Relaxed structures: Fm-3m MgO(100) on Pnma CuSbS2(001)

8 cells of MgO(100) on 3 of CuSbS2(001), with [011] along [100]; the film is strained by +2.1% and −4.5% in the plane and +0.8% along its normal. The learned potential PET-MAD placed the film on the substrate, for up to three pairs of terminations. DFT then relaxed up to 6 Å on each side of the interface, with the rest of the substrate held and the rest of the film rigid, and the same atoms of each slab alone.

The interface (24 Cu, 72 Mg, 72 O, 48 S and 24 Sb atoms), relaxed in r2SCAN+rVV10:
240
Lattice="0 6.0424 0 -11.3064 0 0 0 0 60.48" pbc="T T F"
S -10.365 2.344 7.065
S -6.596 2.344 7.065
S -2.828 2.344 7.065
Cu -10.361 4.447 7.731
Cu -6.593 4.447 7.731
Cu -2.824 4.447 7.731
S -8.477 5.472 8.156
S -4.709 5.472 8.156
S -0.94 5.472 8.156
Sb -8.48 1.808 8.707
Sb -4.711 1.808 8.707
Sb -0.942 1.808 8.707
Sb -10.367 4.441 10.689
Sb -6.598 4.441 10.689
Sb -2.829 4.441 10.689
S -10.364 0.787 11.15
S -6.596 0.787 11.15
S -2.827 0.787 11.15
Cu -8.48 1.506 12.215
Cu -4.711 1.506 12.215
Cu -0.942 1.506 12.215
S -8.48 3.78 12.302
S -4.711 3.78 12.302
S -0.942 3.78 12.302
S -8.48 0.758 14.368
S -4.711 0.758 14.368
S -0.942 0.758 14.368
Cu -8.48 4.527 14.454
Cu -4.711 4.527 14.454
Cu -0.942 4.527 14.454
S -10.364 3.774 15.538
S -6.595 3.774 15.538
S -2.827 3.774 15.538
Sb -10.364 1.37 16.022
Sb -6.595 1.37 16.022
Sb -2.827 1.37 16.022
Sb -8.48 4.672 17.855
Sb -4.711 4.672 17.855
Sb -0.942 4.672 17.855
S -8.48 2.269 18.34
S -4.711 2.269 18.34
S -0.942 2.269 18.34
Cu -10.364 1.515 19.423
Cu -6.595 1.515 19.423
Cu -2.827 1.515 19.423
S -10.364 5.284 19.509
S -6.595 5.284 19.509
S -2.827 5.284 19.509
S -10.364 2.263 21.576
S -6.595 2.263 21.576
S -2.827 2.263 21.576
Cu -10.364 4.536 21.662
Cu -6.595 4.536 21.662
Cu -2.827 4.536 21.662
S -8.48 5.29 22.745
S -4.711 5.29 22.745
S -0.942 5.29 22.745
Sb -8.48 1.651 23.23
Sb -4.711 1.651 23.23
Sb -0.942 1.651 23.23
Sb -10.364 4.391 25.063
Sb -6.595 4.391 25.063
Sb -2.827 4.391 25.063
S -10.364 0.752 25.547
S -6.595 0.752 25.547
S -2.827 0.752 25.547
Cu -8.48 1.506 26.631
Cu -4.711 1.506 26.631
Cu -0.942 1.506 26.631
S -8.48 3.78 26.717
S -4.711 3.78 26.717
S -0.942 3.78 26.717
S -8.48 0.758 28.783
S -4.711 0.758 28.783
S -0.942 0.758 28.783
Cu -8.48 4.527 28.87
Cu -4.711 4.527 28.87
Cu -0.942 4.527 28.87
S -10.364 3.815 29.917
S -6.591 3.821 29.936
S -2.831 3.821 29.935
Sb -10.364 1.452 30.408
Sb -6.596 1.452 30.403
Sb -2.825 1.452 30.404
Sb -8.483 4.848 32.315
Sb -0.937 4.851 32.311
Sb -4.709 4.801 32.414
Cu -10.361 1.569 33.1
Cu -6.572 1.577 33.092
Cu -2.847 1.577 33.095
S -8.471 2.617 33.245
S -0.947 2.616 33.233
S -4.71 2.626 33.454
S -10.365 5.526 33.851
S -6.639 5.545 33.871
S -2.778 5.544 33.871
O -8.97 1.107 36.574
O -6.143 1.109 36.587
O -3.323 1.109 36.586
O -0.496 1.107 36.574
Mg -10.386 2.621 36.621
Mg -7.56 2.621 36.62
Mg -4.733 2.622 36.616
Mg -1.906 2.621 36.621
O -8.968 4.125 36.596
O -6.141 4.122 36.621
O -3.326 4.122 36.62
O -0.498 4.125 36.595
Mg -10.386 5.633 36.621
Mg -7.558 5.633 36.633
Mg -1.908 5.633 36.632
Mg -4.733 5.634 36.661
Mg -8.973 1.108 38.719
Mg -6.147 1.112 38.727
Mg -3.319 1.112 38.727
Mg -0.493 1.108 38.718
O -10.386 2.616 38.719
O -7.562 2.615 38.726
O -4.733 2.614 38.733
O -1.904 2.615 38.726
Mg -8.972 4.128 38.72
Mg -6.146 4.124 38.727
Mg -3.32 4.124 38.727
Mg -0.494 4.128 38.719
O -10.386 5.641 38.72
O -7.56 5.642 38.725
O -4.733 5.643 38.734
O -1.907 5.642 38.725
O -8.974 1.108 40.834
O -6.148 1.108 40.838
O -3.319 1.108 40.838
O -0.492 1.108 40.834
Mg -10.386 2.618 40.836
Mg -7.561 2.618 40.838
Mg -4.733 2.618 40.84
Mg -1.905 2.618 40.838
O -8.974 4.13 40.833
O -6.147 4.129 40.836
O -3.319 4.129 40.836
O -0.492 4.13 40.833
Mg -10.386 5.641 40.836
Mg -7.56 5.641 40.837
Mg -4.733 5.641 40.839
Mg -1.906 5.641 40.837
Mg -8.973 1.108 42.95
Mg -6.146 1.108 42.95
Mg -3.32 1.108 42.95
Mg -0.493 1.108 42.95
O -10.386 2.619 42.95
O -7.56 2.619 42.95
O -4.733 2.619 42.95
O -1.907 2.619 42.95
Mg -8.973 4.129 42.95
Mg -6.146 4.129 42.95
Mg -3.32 4.129 42.95
Mg -0.493 4.129 42.95
O -10.386 5.64 42.95
O -7.56 5.64 42.95
O -4.733 5.64 42.95
O -1.907 5.64 42.95
O -8.973 1.108 45.058
O -6.146 1.108 45.058
O -3.32 1.108 45.058
O -0.493 1.108 45.058
Mg -10.386 2.619 45.058
Mg -7.56 2.619 45.058
Mg -4.733 2.619 45.058
Mg -1.907 2.619 45.058
O -8.973 4.129 45.058
O -6.146 4.129 45.058
O -3.32 4.129 45.058
O -0.493 4.129 45.058
Mg -10.386 5.64 45.058
Mg -7.56 5.64 45.058
Mg -4.733 5.64 45.058
Mg -1.907 5.64 45.058
Mg -8.973 1.108 47.166
Mg -6.146 1.108 47.166
Mg -3.32 1.108 47.166
Mg -0.493 1.108 47.166
O -10.386 2.619 47.166
O -7.56 2.619 47.166
O -4.733 2.619 47.166
O -1.907 2.619 47.166
Mg -8.973 4.129 47.166
Mg -6.146 4.129 47.166
Mg -3.32 4.129 47.166
Mg -0.493 4.129 47.166
O -10.386 5.64 47.166
O -7.56 5.64 47.166
O -4.733 5.64 47.166
O -1.907 5.64 47.166
O -8.975 1.108 49.258
O -6.148 1.108 49.258
O -3.322 1.108 49.258
O -0.495 1.108 49.258
Mg -10.388 2.618 49.276
Mg -7.561 2.618 49.276
Mg -4.735 2.618 49.276
Mg -1.908 2.618 49.276
O -8.975 4.129 49.258
O -6.148 4.129 49.258
O -3.322 4.129 49.258
O -0.495 4.129 49.258
Mg -10.388 5.639 49.276
Mg -7.561 5.639 49.276
Mg -4.735 5.639 49.276
Mg -1.908 5.639 49.276
Mg -8.976 1.108 51.38
Mg -6.149 1.108 51.38
Mg -3.323 1.108 51.38
Mg -0.496 1.108 51.38
O -10.39 2.618 51.362
O -7.563 2.618 51.362
O -4.737 2.618 51.362
O -1.91 2.618 51.362
Mg -8.976 4.129 51.38
Mg -6.149 4.129 51.38
Mg -3.323 4.129 51.38
Mg -0.496 4.129 51.38
O -10.39 5.639 51.362
O -7.563 5.639 51.362
O -4.737 5.639 51.362
O -1.91 5.639 51.362
O -8.976 1.107 53.492
O -6.15 1.107 53.492
O -3.323 1.107 53.492
O -0.496 1.107 53.492
Mg -10.39 2.618 53.478
Mg -7.563 2.618 53.478
Mg -4.736 2.618 53.478
Mg -1.91 2.618 53.478
O -8.976 4.129 53.492
O -6.15 4.129 53.492
O -3.323 4.129 53.492
O -0.496 4.129 53.492
Mg -10.39 5.639 53.478
Mg -7.563 5.639 53.478
Mg -4.736 5.639 53.478
Mg -1.91 5.639 53.478

The strained slab of Fm-3m MgO(100) alone (72 Mg and 72 O atoms), relaxed in r2SCAN+rVV10:
144
Lattice="0 6.0424 0 -11.3064 0 0 0 0 30.24" pbc="T T F"
O -8.972 1.121 6.65
O -6.145 1.121 6.65
O -3.319 1.121 6.65
O -0.492 1.121 6.65
O -8.972 4.142 6.65
O -6.145 4.142 6.65
O -3.319 4.142 6.65
O -0.492 4.142 6.65
Mg -10.385 2.631 6.689
Mg -7.559 2.631 6.689
Mg -4.732 2.631 6.689
Mg -1.905 2.631 6.689
Mg -10.385 5.652 6.689
Mg -7.559 5.652 6.689
Mg -4.732 5.652 6.689
Mg -1.905 5.652 6.689
Mg -8.972 1.121 8.782
Mg -6.145 1.121 8.782
Mg -3.319 1.121 8.782
Mg -0.492 1.121 8.782
O -10.385 2.631 8.789
O -7.559 2.631 8.789
O -4.732 2.631 8.789
O -1.905 2.631 8.789
Mg -8.972 4.142 8.782
Mg -6.145 4.142 8.782
Mg -3.319 4.142 8.782
Mg -0.492 4.142 8.782
O -10.385 5.652 8.789
O -7.559 5.652 8.789
O -4.732 5.652 8.789
O -1.905 5.652 8.789
O -8.972 1.121 10.899
O -6.145 1.121 10.899
O -3.318 1.121 10.899
O -0.492 1.121 10.899
Mg -10.385 2.631 10.899
Mg -7.558 2.631 10.899
Mg -4.732 2.631 10.899
Mg -1.905 2.631 10.899
O -8.972 4.142 10.899
O -6.145 4.142 10.899
O -3.318 4.142 10.899
O -0.492 4.142 10.899
Mg -10.385 5.652 10.899
Mg -7.558 5.652 10.899
Mg -4.732 5.652 10.899
Mg -1.905 5.652 10.899
Mg -8.971 1.121 13.012
Mg -6.145 1.121 13.012
Mg -3.318 1.121 13.012
Mg -0.491 1.121 13.012
O -10.385 2.631 13.012
O -7.558 2.631 13.012
O -4.731 2.631 13.012
O -1.905 2.631 13.012
Mg -8.971 4.142 13.012
Mg -6.145 4.142 13.012
Mg -3.318 4.142 13.012
Mg -0.491 4.142 13.012
O -10.385 5.652 13.012
O -7.558 5.652 13.012
O -4.731 5.652 13.012
O -1.905 5.652 13.012
O -8.971 1.121 15.12
O -6.145 1.121 15.12
O -3.318 1.121 15.12
O -0.491 1.121 15.12
Mg -10.385 2.631 15.12
Mg -7.558 2.631 15.12
Mg -4.731 2.631 15.12
Mg -1.905 2.631 15.12
O -8.971 4.142 15.12
O -6.145 4.142 15.12
O -3.318 4.142 15.12
O -0.491 4.142 15.12
Mg -10.385 5.652 15.12
Mg -7.558 5.652 15.12
Mg -4.731 5.652 15.12
Mg -1.905 5.652 15.12
Mg -8.971 1.121 17.228
Mg -6.145 1.121 17.228
Mg -3.318 1.121 17.228
Mg -0.491 1.121 17.228
O -10.385 2.631 17.228
O -7.558 2.631 17.228
O -4.731 2.631 17.228
O -1.905 2.631 17.228
Mg -8.971 4.142 17.228
Mg -6.145 4.142 17.228
Mg -3.318 4.142 17.228
Mg -0.491 4.142 17.228
O -10.385 5.652 17.228
O -7.558 5.652 17.228
O -4.731 5.652 17.228
O -1.905 5.652 17.228
O -8.973 1.12 19.32
O -6.146 1.12 19.32
O -3.32 1.12 19.32
O -0.493 1.12 19.32
Mg -10.386 2.631 19.338
Mg -7.56 2.631 19.338
Mg -4.733 2.631 19.338
Mg -1.906 2.631 19.338
O -8.973 4.141 19.32
O -6.146 4.141 19.32
O -3.32 4.141 19.32
O -0.493 4.141 19.32
Mg -10.386 5.652 19.338
Mg -7.56 5.652 19.338
Mg -4.733 5.652 19.338
Mg -1.906 5.652 19.338
Mg -8.974 1.12 21.442
Mg -6.147 1.12 21.442
Mg -3.321 1.12 21.442
Mg -0.494 1.12 21.442
O -10.388 2.631 21.424
O -7.561 2.631 21.424
O -4.735 2.631 21.424
O -1.908 2.631 21.424
Mg -8.974 4.141 21.442
Mg -6.147 4.141 21.442
Mg -3.321 4.141 21.442
Mg -0.494 4.141 21.442
O -10.388 5.652 21.424
O -7.561 5.652 21.424
O -4.735 5.652 21.424
O -1.908 5.652 21.424
Mg -10.388 2.631 23.541
Mg -7.561 2.631 23.541
Mg -4.735 2.631 23.541
Mg -1.908 2.631 23.541
Mg -10.388 5.652 23.541
Mg -7.561 5.652 23.541
Mg -4.735 5.652 23.541
Mg -1.908 5.652 23.541
O -8.974 1.12 23.555
O -6.148 1.12 23.555
O -3.321 1.12 23.555
O -0.494 1.12 23.555
O -8.974 4.141 23.555
O -6.148 4.141 23.555
O -3.321 4.141 23.555
O -0.494 4.141 23.555

The interface (24 Cu, 72 Mg, 72 O, 48 S and 24 Sb atoms), relaxed in r2SCAN+rVV10:
240
Lattice="0 6.0424 0 -11.3064 0 0 0 0 60.48" pbc="T T F"
Sb -10.359 4.495 7.056
Sb -6.59 4.495 7.056
Sb -2.821 4.495 7.056
S -10.359 0.781 7.436
S -6.591 0.781 7.436
S -2.822 0.781 7.436
Cu -8.473 1.495 8.504
Cu -4.704 1.495 8.504
Cu -0.935 1.495 8.504
S -8.476 3.757 8.633
S -4.707 3.757 8.633
S -0.938 3.757 8.633
S -8.484 0.765 10.669
S -4.715 0.765 10.669
S -0.946 0.765 10.669
Cu -8.481 4.528 10.768
Cu -4.712 4.528 10.768
Cu -0.943 4.528 10.768
S -10.364 3.774 11.827
S -6.595 3.774 11.827
S -2.827 3.774 11.827
Sb -10.364 1.37 12.311
Sb -6.595 1.37 12.311
Sb -2.827 1.37 12.311
Sb -8.48 4.672 14.144
Sb -4.711 4.672 14.144
Sb -0.942 4.672 14.144
S -8.48 2.269 14.628
S -4.711 2.269 14.628
S -0.942 2.269 14.628
Cu -10.364 1.515 15.712
Cu -6.595 1.515 15.712
Cu -2.827 1.515 15.712
S -10.364 5.284 15.798
S -6.595 5.284 15.798
S -2.827 5.284 15.798
S -10.364 2.263 17.865
S -6.595 2.263 17.865
S -2.827 2.263 17.865
Cu -10.364 4.536 17.951
Cu -6.595 4.536 17.951
Cu -2.827 4.536 17.951
S -8.48 5.29 19.034
S -4.711 5.29 19.034
S -0.942 5.29 19.034
Sb -8.48 1.651 19.519
Sb -4.711 1.651 19.519
Sb -0.942 1.651 19.519
Sb -10.364 4.391 21.352
Sb -6.595 4.391 21.352
Sb -2.827 4.391 21.352
S -10.364 0.752 21.836
S -6.595 0.752 21.836
S -2.827 0.752 21.836
Cu -8.48 1.506 22.919
Cu -4.711 1.506 22.919
Cu -0.942 1.506 22.919
S -8.48 3.78 23.006
S -4.711 3.78 23.006
S -0.942 3.78 23.006
S -8.48 0.758 25.072
S -4.711 0.758 25.072
S -0.942 0.758 25.072
Cu -8.48 4.527 25.158
Cu -4.711 4.527 25.158
Cu -0.942 4.527 25.158
S -10.364 3.774 26.242
S -6.595 3.774 26.242
S -2.827 3.774 26.242
Sb -10.364 1.37 26.726
Sb -6.595 1.37 26.726
Sb -2.827 1.37 26.726
Sb -8.48 4.672 28.559
Sb -4.711 4.672 28.559
Sb -0.942 4.672 28.559
S -8.48 2.269 29.043
S -4.711 2.269 29.043
S -0.942 2.269 29.043
Cu -10.364 1.508 30.141
Cu -6.595 1.487 30.087
Cu -2.828 1.489 30.092
S -10.364 5.273 30.229
S -6.592 5.268 30.214
S -2.83 5.269 30.215
S -6.579 2.308 32.186
S -2.849 2.308 32.193
S -10.361 2.312 32.262
Cu -10.36 4.571 32.428
Cu -6.574 4.566 32.396
Cu -2.855 4.566 32.399
S -8.451 5.261 33.5
S -4.716 5.266 33.53
S -0.969 5.261 33.491
Sb -8.438 1.577 33.794
Sb -4.717 1.598 33.759
Sb -0.982 1.573 33.798
O -6.201 0.782 36.533
O -3.35 0.781 36.537
Mg -7.614 5.28 36.543
Mg -4.776 5.282 36.496
O -9.032 0.778 36.577
O -0.525 0.777 36.583
Mg -4.777 2.311 36.65
O -9.027 3.782 36.636
O -6.198 3.789 36.598
O -3.354 3.788 36.602
O -0.529 3.781 36.64
Mg -10.431 5.279 36.604
Mg -1.941 5.28 36.556
Mg -10.43 2.302 36.689
Mg -7.601 2.307 36.664
Mg -1.953 2.306 36.668
Mg -9.014 0.761 38.729
Mg -6.188 0.757 38.704
Mg -3.366 0.758 38.707
Mg -0.539 0.761 38.731
O -10.43 2.274 38.746
O -7.6 2.275 38.728
O -4.777 2.276 38.714
O -1.954 2.275 38.731
Mg -9.014 3.802 38.73
Mg -6.188 3.809 38.708
Mg -3.366 3.808 38.711
Mg -0.539 3.801 38.733
O -10.43 5.308 38.73
O -7.604 5.31 38.712
O -4.777 5.311 38.701
O -1.95 5.309 38.716
O -9.015 0.768 40.839
O -6.189 0.768 40.832
O -3.366 0.768 40.833
O -0.539 0.768 40.84
Mg -10.43 2.279 40.84
Mg -7.6 2.279 40.833
Mg -4.777 2.279 40.828
Mg -1.954 2.279 40.834
O -9.015 3.792 40.836
O -6.189 3.793 40.828
O -3.366 3.792 40.829
O -0.539 3.792 40.837
Mg -10.43 5.302 40.841
Mg -7.601 5.303 40.836
Mg -4.777 5.303 40.832
Mg -1.953 5.303 40.837
Mg -9.017 0.768 42.947
Mg -6.19 0.768 42.947
Mg -3.364 0.768 42.947
Mg -0.537 0.768 42.947
O -10.43 2.279 42.947
O -7.604 2.279 42.947
O -4.777 2.279 42.947
O -1.95 2.279 42.947
Mg -9.017 3.789 42.947
Mg -6.19 3.789 42.947
Mg -3.364 3.789 42.947
Mg -0.537 3.789 42.947
O -10.43 5.3 42.947
O -7.604 5.3 42.947
O -4.777 5.3 42.947
O -1.95 5.3 42.947
O -9.017 0.768 45.055
O -6.19 0.768 45.055
O -3.364 0.768 45.055
O -0.537 0.768 45.055
Mg -10.43 2.279 45.055
Mg -7.604 2.279 45.055
Mg -4.777 2.279 45.055
Mg -1.95 2.279 45.055
O -9.017 3.789 45.055
O -6.19 3.789 45.055
O -3.364 3.789 45.055
O -0.537 3.789 45.055
Mg -10.43 5.3 45.055
Mg -7.604 5.3 45.055
Mg -4.777 5.3 45.055
Mg -1.95 5.3 45.055
Mg -9.017 0.768 47.163
Mg -6.19 0.768 47.163
Mg -3.364 0.768 47.163
Mg -0.537 0.768 47.163
O -10.43 2.279 47.163
O -7.604 2.279 47.163
O -4.777 2.279 47.163
O -1.95 2.279 47.163
Mg -9.017 3.789 47.163
Mg -6.19 3.789 47.163
Mg -3.364 3.789 47.163
Mg -0.537 3.789 47.163
O -10.43 5.3 47.163
O -7.604 5.3 47.163
O -4.777 5.3 47.163
O -1.95 5.3 47.163
O -9.019 0.768 49.256
O -6.192 0.768 49.256
O -3.366 0.768 49.256
O -0.539 0.768 49.256
Mg -10.432 2.278 49.274
Mg -7.605 2.278 49.274
Mg -4.779 2.278 49.274
Mg -1.952 2.278 49.274
O -9.019 3.789 49.256
O -6.192 3.789 49.256
O -3.366 3.789 49.256
O -0.539 3.789 49.256
Mg -10.432 5.299 49.274
Mg -7.605 5.299 49.274
Mg -4.779 5.299 49.274
Mg -1.952 5.299 49.274
Mg -9.02 0.767 51.377
Mg -6.193 0.767 51.377
Mg -3.366 0.767 51.377
Mg -0.54 0.767 51.377
O -10.434 2.278 51.36
O -7.607 2.278 51.36
O -4.78 2.278 51.36
O -1.954 2.278 51.36
Mg -9.02 3.789 51.377
Mg -6.193 3.789 51.377
Mg -3.366 3.789 51.377
Mg -0.54 3.789 51.377
O -10.434 5.299 51.36
O -7.607 5.299 51.36
O -4.78 5.299 51.36
O -1.954 5.299 51.36
O -9.02 0.767 53.49
O -6.193 0.767 53.49
O -3.367 0.767 53.49
O -0.54 0.767 53.49
Mg -10.434 2.278 53.476
Mg -7.607 2.278 53.476
Mg -4.78 2.278 53.476
Mg -1.954 2.278 53.476
O -9.02 3.789 53.49
O -6.193 3.789 53.49
O -3.367 3.789 53.49
O -0.54 3.789 53.49
Mg -10.434 5.299 53.476
Mg -7.607 5.299 53.476
Mg -4.78 5.299 53.476
Mg -1.954 5.299 53.476
